Relaxed surfaces of Zr3Se (P42/n)

Miller indices refer to the conventional cell with roughly a = 11.0 Å, c = 5.5 Å. A slab's termination, or an adsorbate's site, needn't be the most stable one. Unless it was free, the lattice is the bulk crystal's, which may come from another functional.

A (110) slab with O added as an adsorbate (OSe32Zr96), relaxed in RPBE with the first 64 atoms held:
129
Lattice="11.084 0 0 0 15.6063 0 0 0 29.0053" pbc="T T F"
Zr 4.305 3.636 6.493
Zr 9.847 3.636 6.493
Zr 1.237 11.44 6.493
Zr 6.779 11.44 6.493
Se 0.232 5.965 6.591
Se 5.774 5.965 6.591
Zr 2.977 6.444 6.607
Zr 8.519 6.444 6.607
Se 5.31 13.769 6.591
Se 10.852 13.769 6.591
Zr 2.565 14.247 6.607
Zr 8.107 14.247 6.607
Zr 0.157 0.916 6.95
Zr 5.699 0.916 6.95
Zr 5.385 8.719 6.95
Zr 10.927 8.719 6.95
Se 2.908 1.366 7.217
Se 8.45 1.366 7.217
Se 2.634 9.169 7.217
Se 8.176 9.169 7.217
Zr 1.569 3.812 7.894
Zr 7.111 3.812 7.894
Zr 3.973 11.615 7.894
Zr 9.515 11.615 7.894
Zr 1.489 7.004 9.113
Zr 7.031 7.004 9.113
Zr 4.053 14.807 9.113
Zr 9.595 14.807 9.113
Zr 4.428 5.373 9.19
Zr 9.97 5.373 9.19
Zr 1.114 13.176 9.19
Zr 6.656 13.176 9.19
Zr 4.335 2.426 9.487
Zr 9.877 2.426 9.487
Zr 1.207 10.23 9.487
Zr 6.749 10.23 9.487
Zr 1.467 0.827 9.603
Zr 7.009 0.827 9.603
Zr 4.075 8.63 9.603
Zr 9.617 8.63 9.603
Zr 1.607 4.051 10.854
Zr 7.149 4.051 10.854
Zr 3.935 11.854 10.854
Zr 9.477 11.854 10.854
Se 3.009 6.467 11.349
Se 8.551 6.467 11.349
Se 2.533 14.27 11.349
Se 8.075 14.27 11.349
Se 0.197 1.901 11.919
Se 5.739 1.901 11.919
Se 5.345 9.704 11.919
Se 10.887 9.704 11.919
Zr 0.215 6.906 11.952
Zr 5.757 6.906 11.952
Zr 5.327 14.709 11.952
Zr 10.869 14.709 11.952
Zr 2.944 1.282 12.341
Zr 8.486 1.282 12.341
Zr 2.598 9.085 12.341
Zr 8.14 9.085 12.341
Zr 4.24 4.149 12.451
Zr 9.782 4.149 12.451
Zr 1.302 11.953 12.451
Zr 6.844 11.953 12.451
Zr 1.303 3.653 14.052
Zr 6.844 3.656 14.05
Zr 4.234 11.455 14.052
Zr 9.786 11.459 14.056
Zr 2.594 6.524 14.163
Zr 8.137 6.524 14.163
Zr 2.943 14.319 14.164
Zr 8.491 14.323 14.16
Zr 5.755 8.701 14.549
Zr 5.33 0.894 14.552
Zr 10.874 0.888 14.554
Se 5.341 5.903 14.583
Se 10.887 5.906 14.585
Zr 0.213 8.71 14.56
Se 0.204 13.7 14.59
Se 5.742 13.703 14.574
Se 2.536 1.328 15.16
Se 8.075 1.338 15.15
Se 3.003 9.139 15.159
Se 8.557 9.141 15.168
Zr 3.933 3.75 15.645
Zr 9.478 3.753 15.646
Zr 1.606 11.559 15.687
Zr 7.155 11.556 15.651
Zr 4.067 6.976 16.897
Zr 9.613 6.975 16.903
Zr 1.477 14.765 16.91
Zr 7.014 14.782 16.895
Zr 1.207 5.372 17.016
Zr 6.744 5.369 17.012
Zr 4.334 13.179 16.991
Zr 9.857 13.194 17.01
Zr 1.115 2.422 17.321
Zr 6.663 2.43 17.312
Zr 4.414 10.234 17.315
Zr 4.058 0.792 17.394
Zr 9.596 0.807 17.381
Zr 1.474 8.606 17.398
Zr 7.014 8.585 17.379
Zr 9.953 10.245 17.362
Zr 3.969 3.986 18.603
Zr 9.514 3.992 18.598
Zr 7.091 11.771 18.588
Zr 1.585 11.843 18.787
Se 2.64 6.433 19.283
Se 8.178 6.412 19.28
Se 3.004 14.278 19.255
Se 8.454 14.255 19.311
Zr 5.739 14.712 19.55
Zr 5.391 6.872 19.554
Zr 10.932 6.865 19.555
Zr 0.148 14.705 19.614
Zr 2.557 1.359 19.901
Zr 8.12 1.373 19.896
Se 5.311 1.842 19.906
Se 10.856 1.86 19.91
Zr 2.98 9.148 19.896
Zr 8.469 9.093 19.912
Se 5.759 9.61 19.92
Zr 1.246 4.172 20.021
Zr 6.779 4.163 20.021
Se 0.202 9.6 19.959
Zr 4.366 11.98 19.998
Zr 9.766 11.998 20.058
O 0.52 12.835 20.449

A (110) slab with O added as an adsorbate (OSe32Zr96), relaxed in RPBE with the first 64 atoms held:
129
Lattice="11.084 0 0 0 15.6063 0 0 0 29.0053" pbc="T T F"
Zr 4.305 3.636 6.493
Zr 9.847 3.636 6.493
Zr 1.237 11.44 6.493
Zr 6.779 11.44 6.493
Se 0.232 5.965 6.591
Se 5.774 5.965 6.591
Zr 2.977 6.444 6.607
Zr 8.519 6.444 6.607
Se 5.31 13.769 6.591
Se 10.852 13.769 6.591
Zr 2.565 14.247 6.607
Zr 8.107 14.247 6.607
Zr 0.157 0.916 6.95
Zr 5.699 0.916 6.95
Zr 5.385 8.719 6.95
Zr 10.927 8.719 6.95
Se 2.908 1.366 7.217
Se 8.45 1.366 7.217
Se 2.634 9.169 7.217
Se 8.176 9.169 7.217
Zr 1.569 3.812 7.894
Zr 7.111 3.812 7.894
Zr 3.973 11.615 7.894
Zr 9.515 11.615 7.894
Zr 1.489 7.004 9.113
Zr 7.031 7.004 9.113
Zr 4.053 14.807 9.113
Zr 9.595 14.807 9.113
Zr 4.428 5.373 9.19
Zr 9.97 5.373 9.19
Zr 1.114 13.176 9.19
Zr 6.656 13.176 9.19
Zr 4.335 2.426 9.487
Zr 9.877 2.426 9.487
Zr 1.207 10.23 9.487
Zr 6.749 10.23 9.487
Zr 1.467 0.827 9.603
Zr 7.009 0.827 9.603
Zr 4.075 8.63 9.603
Zr 9.617 8.63 9.603
Zr 1.607 4.051 10.854
Zr 7.149 4.051 10.854
Zr 3.935 11.854 10.854
Zr 9.477 11.854 10.854
Se 3.009 6.467 11.349
Se 8.551 6.467 11.349
Se 2.533 14.27 11.349
Se 8.075 14.27 11.349
Se 0.197 1.901 11.919
Se 5.739 1.901 11.919
Se 5.345 9.704 11.919
Se 10.887 9.704 11.919
Zr 0.215 6.906 11.952
Zr 5.757 6.906 11.952
Zr 5.327 14.709 11.952
Zr 10.869 14.709 11.952
Zr 2.944 1.282 12.341
Zr 8.486 1.282 12.341
Zr 2.598 9.085 12.341
Zr 8.14 9.085 12.341
Zr 4.24 4.149 12.451
Zr 9.782 4.149 12.451
Zr 1.302 11.953 12.451
Zr 6.844 11.953 12.451
Zr 1.302 3.656 14.052
Zr 6.845 3.654 14.053
Zr 4.24 11.46 14.051
Zr 9.784 11.459 14.06
Zr 2.601 6.52 14.163
Zr 8.14 6.522 14.16
Zr 2.939 14.323 14.161
Zr 8.489 14.321 14.163
Zr 5.331 0.898 14.554
Zr 10.868 0.899 14.555
Se 5.346 5.9 14.584
Se 10.887 5.903 14.583
Zr 0.207 8.698 14.55
Zr 5.762 8.699 14.552
Se 0.195 13.706 14.594
Se 5.742 13.706 14.584
Se 3.012 9.143 15.145
Se 2.533 1.336 15.157
Se 8.076 1.335 15.158
Se 8.553 9.138 15.167
Zr 3.931 3.755 15.651
Zr 9.473 3.755 15.654
Zr 1.602 11.554 15.661
Zr 7.153 11.557 15.654
Zr 4.087 6.986 16.901
Zr 9.6 6.967 16.898
Zr 1.467 14.784 16.908
Zr 7.025 14.773 16.903
Zr 1.202 5.388 17.016
Zr 6.752 5.386 17.02
Zr 4.345 13.185 17.018
Zr 9.901 13.175 17.049
Zr 1.11 2.435 17.315
Zr 6.66 2.435 17.313
Zr 4.433 10.232 17.311
Zr 4.057 0.796 17.389
Zr 9.597 0.804 17.395
Zr 1.49 8.604 17.37
Zr 7.023 8.608 17.405
Zr 9.915 10.223 17.376
Zr 3.966 3.995 18.613
Zr 9.495 3.993 18.618
Zr 1.556 11.841 18.61
Zr 7.08 11.8 18.563
Se 2.64 6.441 19.286
Se 8.169 6.441 19.328
Se 8.481 14.22 19.311
Se 2.924 14.263 19.284
Zr 10.92 6.907 19.54
Zr 5.72 14.681 19.545
Zr 5.39 6.885 19.561
Zr 0.193 14.721 19.597
Se 0.317 9.631 19.738
Zr 2.56 1.369 19.895
Zr 8.111 1.356 19.902
Se 5.311 1.835 19.899
Se 10.845 1.847 19.916
Zr 3.013 9.152 19.88
Se 5.776 9.661 19.909
Zr 1.226 4.177 20.004
Zr 6.769 4.169 20.02
Zr 4.297 11.984 20.018
Zr 8.516 9.164 20.177
Zr 9.734 11.913 20.224
O 9.064 10.51 21.514

A (110) slab with F added as an adsorbate (FSe32Zr96), relaxed in r2SCAN with the first 64 atoms held:
129
Lattice="10.9973 0 0 0 15.4867 0 0 0 28.8931" pbc="T T F"
Zr 4.28 3.589 6.456
Zr 9.779 3.589 6.456
Zr 1.219 11.332 6.456
Zr 6.717 11.332 6.456
Se 0.222 5.912 6.619
Se 5.721 5.912 6.619
Zr 2.946 6.384 6.592
Zr 8.445 6.384 6.592
Se 5.277 13.656 6.619
Se 10.775 13.656 6.619
Zr 2.552 14.127 6.592
Zr 8.051 14.127 6.592
Zr 0.187 0.908 6.928
Zr 5.685 0.908 6.928
Zr 5.312 8.651 6.928
Zr 10.811 8.651 6.928
Se 2.916 1.34 7.231
Se 8.415 1.34 7.231
Se 2.582 9.083 7.231
Se 8.081 9.083 7.231
Zr 1.572 3.773 7.878
Zr 7.071 3.773 7.878
Zr 3.926 11.517 7.878
Zr 9.425 11.517 7.878
Zr 1.48 6.949 9.088
Zr 6.978 6.949 9.088
Zr 4.019 14.692 9.088
Zr 9.518 14.692 9.088
Zr 4.395 5.322 9.168
Zr 9.893 5.322 9.168
Zr 1.104 13.065 9.168
Zr 6.603 13.065 9.168
Zr 4.329 2.41 9.461
Zr 9.827 2.41 9.461
Zr 1.17 10.153 9.461
Zr 6.669 10.153 9.461
Zr 1.467 0.818 9.579
Zr 6.966 0.818 9.579
Zr 4.031 8.561 9.579
Zr 9.53 8.561 9.579
Zr 1.607 4.023 10.811
Zr 7.106 4.023 10.811
Zr 3.891 11.766 10.811
Zr 9.39 11.766 10.811
Se 2.992 6.423 11.307
Se 8.491 6.423 11.307
Se 2.506 14.166 11.307
Se 8.005 14.166 11.307
Se 0.211 1.888 11.881
Se 5.71 1.888 11.881
Zr 0.221 6.857 11.905
Zr 5.72 6.857 11.905
Se 5.288 9.631 11.881
Se 10.786 9.631 11.881
Zr 5.278 14.6 11.905
Zr 10.776 14.6 11.905
Zr 2.937 1.272 12.298
Zr 8.435 1.272 12.298
Zr 2.562 9.015 12.298
Zr 8.061 9.015 12.298
Zr 4.214 4.118 12.4
Zr 9.712 4.118 12.4
Zr 1.285 11.861 12.4
Zr 6.784 11.861 12.4
Zr 1.287 3.624 13.991
Zr 6.786 3.626 13.993
Zr 4.214 11.368 13.998
Zr 9.708 11.37 13.993
Zr 2.562 6.467 14.093
Zr 8.061 6.47 14.092
Zr 2.938 14.211 14.094
Zr 8.43 14.214 14.094
Zr 5.281 0.887 14.49
Zr 10.78 0.888 14.491
Se 5.288 5.856 14.512
Se 10.786 5.854 14.51
Zr 0.219 8.628 14.489
Zr 5.713 8.627 14.493
Se 0.208 13.602 14.51
Se 5.707 13.6 14.518
Se 2.509 1.318 15.087
Se 8.006 1.321 15.088
Se 2.99 9.061 15.089
Se 8.49 9.064 15.086
Zr 3.89 3.721 15.581
Zr 9.388 3.724 15.583
Zr 1.605 11.466 15.574
Zr 7.095 11.462 15.592
Zr 4.021 6.921 16.815
Zr 9.541 6.937 16.817
Zr 1.472 14.668 16.813
Zr 6.964 14.675 16.822
Zr 1.175 5.34 16.927
Zr 6.673 5.349 16.931
Zr 9.827 13.083 16.933
Zr 4.348 13.07 16.955
Zr 1.109 2.425 17.224
Zr 6.604 2.427 17.229
Zr 9.896 10.162 17.233
Zr 4.024 0.794 17.306
Zr 9.52 0.794 17.306
Zr 1.469 8.539 17.305
Zr 6.979 8.542 17.309
Zr 4.355 10.155 17.258
Zr 3.922 3.972 18.522
Zr 9.429 3.979 18.52
Zr 1.545 11.719 18.463
Zr 7.031 11.754 18.531
Se 2.581 6.401 19.171
Se 8.094 6.416 19.167
Se 2.937 14.14 19.161
Se 8.417 14.159 19.173
Zr 5.311 6.838 19.465
Zr 10.83 6.856 19.473
Zr 0.198 14.574 19.464
Zr 5.701 14.608 19.499
Se 5.775 9.569 19.685
Zr 2.553 1.356 19.8
Zr 8.052 1.371 19.801
Se 5.273 1.843 19.779
Se 10.777 1.831 19.768
Zr 8.486 9.114 19.803
Se 0.255 9.601 19.791
Zr 1.213 4.159 19.939
Zr 6.719 4.164 19.939
Zr 2.969 9.026 19.942
Zr 9.779 11.901 19.946
Zr 4.17 11.86 20.011
F 3.462 10.438 21.486

A (110) slab with F added as an adsorbate (FSe32Zr96), relaxed in r2SCAN with the first 64 atoms held:
129
Lattice="10.9973 0 0 0 15.4867 0 0 0 28.8931" pbc="T T F"
Zr 4.28 3.589 6.456
Zr 9.779 3.589 6.456
Zr 1.219 11.332 6.456
Zr 6.717 11.332 6.456
Se 0.222 5.912 6.619
Se 5.721 5.912 6.619
Zr 2.946 6.384 6.592
Zr 8.445 6.384 6.592
Se 5.277 13.656 6.619
Se 10.775 13.656 6.619
Zr 2.552 14.127 6.592
Zr 8.051 14.127 6.592
Zr 0.187 0.908 6.928
Zr 5.685 0.908 6.928
Zr 5.312 8.651 6.928
Zr 10.811 8.651 6.928
Se 2.916 1.34 7.231
Se 8.415 1.34 7.231
Se 2.582 9.083 7.231
Se 8.081 9.083 7.231
Zr 1.572 3.773 7.878
Zr 7.071 3.773 7.878
Zr 3.926 11.517 7.878
Zr 9.425 11.517 7.878
Zr 1.48 6.949 9.088
Zr 6.978 6.949 9.088
Zr 4.019 14.692 9.088
Zr 9.518 14.692 9.088
Zr 4.395 5.322 9.168
Zr 9.893 5.322 9.168
Zr 1.104 13.065 9.168
Zr 6.603 13.065 9.168
Zr 4.329 2.41 9.461
Zr 9.827 2.41 9.461
Zr 1.17 10.153 9.461
Zr 6.669 10.153 9.461
Zr 1.467 0.818 9.579
Zr 6.966 0.818 9.579
Zr 4.031 8.561 9.579
Zr 9.53 8.561 9.579
Zr 1.607 4.023 10.811
Zr 7.106 4.023 10.811
Zr 3.891 11.766 10.811
Zr 9.39 11.766 10.811
Se 2.992 6.423 11.307
Se 8.491 6.423 11.307
Se 2.506 14.166 11.307
Se 8.005 14.166 11.307
Se 0.211 1.888 11.881
Se 5.71 1.888 11.881
Zr 0.221 6.857 11.905
Zr 5.72 6.857 11.905
Se 5.288 9.631 11.881
Se 10.786 9.631 11.881
Zr 5.278 14.6 11.905
Zr 10.776 14.6 11.905
Zr 2.937 1.272 12.298
Zr 8.435 1.272 12.298
Zr 2.562 9.015 12.298
Zr 8.061 9.015 12.298
Zr 4.214 4.118 12.4
Zr 9.712 4.118 12.4
Zr 1.285 11.861 12.4
Zr 6.784 11.861 12.4
Zr 1.285 3.622 13.992
Zr 6.782 3.625 13.99
Zr 4.21 11.366 13.988
Zr 9.714 11.368 13.997
Zr 2.56 6.469 14.093
Zr 8.057 6.47 14.093
Zr 2.932 14.21 14.099
Zr 8.437 14.212 14.096
Zr 5.279 0.882 14.49
Zr 10.781 0.879 14.489
Se 5.285 5.854 14.509
Se 10.788 5.857 14.51
Zr 0.22 8.634 14.496
Zr 5.717 8.627 14.484
Se 0.213 13.595 14.517
Se 5.707 13.598 14.505
Se 2.506 1.312 15.091
Se 8.003 1.319 15.081
Se 2.991 9.062 15.084
Se 8.494 9.059 15.094
Zr 3.89 3.716 15.577
Zr 9.39 3.72 15.575
Zr 1.612 11.465 15.598
Zr 7.107 11.463 15.572
Zr 4.028 6.923 16.811
Zr 9.531 6.922 16.815
Zr 1.472 14.658 16.837
Zr 6.964 14.672 16.812
Zr 1.172 5.334 16.927
Zr 6.668 5.331 16.927
Zr 4.32 13.071 16.915
Zr 9.822 13.087 16.933
Zr 1.101 2.416 17.228
Zr 6.601 2.42 17.22
Zr 4.379 10.162 17.224
Zr 4.02 0.79 17.31
Zr 9.512 0.799 17.297
Zr 1.478 8.549 17.313
Zr 6.966 8.522 17.293
Zr 9.89 10.162 17.254
Zr 3.926 3.967 18.51
Zr 9.421 3.974 18.502
Zr 7.066 11.698 18.49
Zr 1.645 11.702 18.614
Se 2.586 6.398 19.156
Se 8.085 6.393 19.155
Se 2.977 14.16 19.159
Se 8.418 14.161 19.178
Zr 5.316 6.823 19.467
Zr 10.819 6.826 19.469
Zr 0.184 14.646 19.501
Zr 5.714 14.595 19.466
Zr 2.537 1.367 19.804
Zr 8.055 1.369 19.795
Se 5.275 1.837 19.769
Se 10.768 1.855 19.765
Zr 2.959 9.094 19.804
Zr 8.429 9.074 19.812
Se 5.724 9.55 19.769
Se 0.218 9.554 19.828
Zr 1.225 4.156 19.943
Zr 6.714 4.158 19.943
Zr 4.346 11.902 19.933
Zr 9.708 11.886 19.896
F 0.609 12.756 20.546

A (110) slab with F added as an adsorbate (FSe32Zr96), relaxed in r2SCAN with the first 64 atoms held:
129
Lattice="10.9973 0 0 0 15.4867 0 0 0 28.8931" pbc="T T F"
Zr 4.28 3.589 6.456
Zr 9.779 3.589 6.456
Zr 1.219 11.332 6.456
Zr 6.717 11.332 6.456
Se 0.222 5.912 6.619
Se 5.721 5.912 6.619
Zr 2.946 6.384 6.592
Zr 8.445 6.384 6.592
Se 5.277 13.656 6.619
Se 10.775 13.656 6.619
Zr 2.552 14.127 6.592
Zr 8.051 14.127 6.592
Zr 0.187 0.908 6.928
Zr 5.685 0.908 6.928
Zr 5.312 8.651 6.928
Zr 10.811 8.651 6.928
Se 2.916 1.34 7.231
Se 8.415 1.34 7.231
Se 2.582 9.083 7.231
Se 8.081 9.083 7.231
Zr 1.572 3.773 7.878
Zr 7.071 3.773 7.878
Zr 3.926 11.517 7.878
Zr 9.425 11.517 7.878
Zr 1.48 6.949 9.088
Zr 6.978 6.949 9.088
Zr 4.019 14.692 9.088
Zr 9.518 14.692 9.088
Zr 4.395 5.322 9.168
Zr 9.893 5.322 9.168
Zr 1.104 13.065 9.168
Zr 6.603 13.065 9.168
Zr 4.329 2.41 9.461
Zr 9.827 2.41 9.461
Zr 1.17 10.153 9.461
Zr 6.669 10.153 9.461
Zr 1.467 0.818 9.579
Zr 6.966 0.818 9.579
Zr 4.031 8.561 9.579
Zr 9.53 8.561 9.579
Zr 1.607 4.023 10.811
Zr 7.106 4.023 10.811
Zr 3.891 11.766 10.811
Zr 9.39 11.766 10.811
Se 2.992 6.423 11.307
Se 8.491 6.423 11.307
Se 2.506 14.166 11.307
Se 8.005 14.166 11.307
Se 0.211 1.888 11.881
Se 5.71 1.888 11.881
Zr 0.221 6.857 11.905
Zr 5.72 6.857 11.905
Se 5.288 9.631 11.881
Se 10.786 9.631 11.881
Zr 5.278 14.6 11.905
Zr 10.776 14.6 11.905
Zr 2.937 1.272 12.298
Zr 8.435 1.272 12.298
Zr 2.562 9.015 12.298
Zr 8.061 9.015 12.298
Zr 4.214 4.118 12.4
Zr 9.712 4.118 12.4
Zr 1.285 11.861 12.4
Zr 6.784 11.861 12.4
Zr 1.287 3.624 13.993
Zr 6.784 3.623 13.995
Zr 4.213 11.366 13.995
Zr 9.712 11.368 13.994
Zr 2.563 6.468 14.096
Zr 8.059 6.467 14.093
Zr 2.935 14.211 14.099
Zr 8.435 14.21 14.091
Zr 5.278 0.882 14.488
Zr 10.779 0.886 14.489
Se 5.288 5.855 14.513
Se 10.785 5.855 14.512
Zr 0.215 8.63 14.489
Zr 5.717 8.628 14.487
Se 0.212 13.598 14.513
Se 5.709 13.595 14.507
Se 2.506 1.316 15.088
Se 8.006 1.316 15.088
Se 2.987 9.062 15.083
Se 8.488 9.059 15.089
Zr 3.893 3.72 15.581
Zr 9.391 3.717 15.582
Zr 1.614 11.468 15.593
Zr 7.1 11.461 15.584
Zr 4.026 6.934 16.811
Zr 9.524 6.922 16.813
Zr 1.475 14.661 16.826
Zr 6.973 14.66 16.799
Zr 1.17 5.336 16.932
Zr 6.67 5.338 16.934
Zr 4.329 13.079 16.93
Zr 9.837 13.079 16.936
Zr 1.11 2.423 17.226
Zr 6.602 2.415 17.228
Zr 4.389 10.16 17.22
Zr 9.876 10.167 17.235
Zr 4.023 0.789 17.303
Zr 9.525 0.788 17.305
Zr 1.464 8.534 17.3
Zr 6.969 8.541 17.311
Zr 3.92 3.966 18.519
Zr 9.424 3.974 18.518
Zr 1.553 11.716 18.522
Zr 7.092 11.714 18.502
Se 2.583 6.403 19.159
Se 8.084 6.404 19.169
Se 2.927 14.115 19.179
Se 8.41 14.151 19.157
Zr 5.315 6.842 19.459
Zr 10.813 6.848 19.464
Zr 0.187 14.58 19.472
Zr 5.689 14.589 19.458
Zr 2.549 1.348 19.797
Zr 8.048 1.359 19.798
Se 5.272 1.829 19.779
Se 10.773 1.835 19.774
Zr 2.944 9.098 19.79
Zr 8.45 9.101 19.811
Se 0.221 9.583 19.787
Se 5.714 9.599 19.758
Zr 1.22 4.156 19.941
Zr 6.713 4.158 19.936
Zr 9.771 11.899 19.939
Zr 4.268 11.924 20.235
F 4.223 12.08 22.177
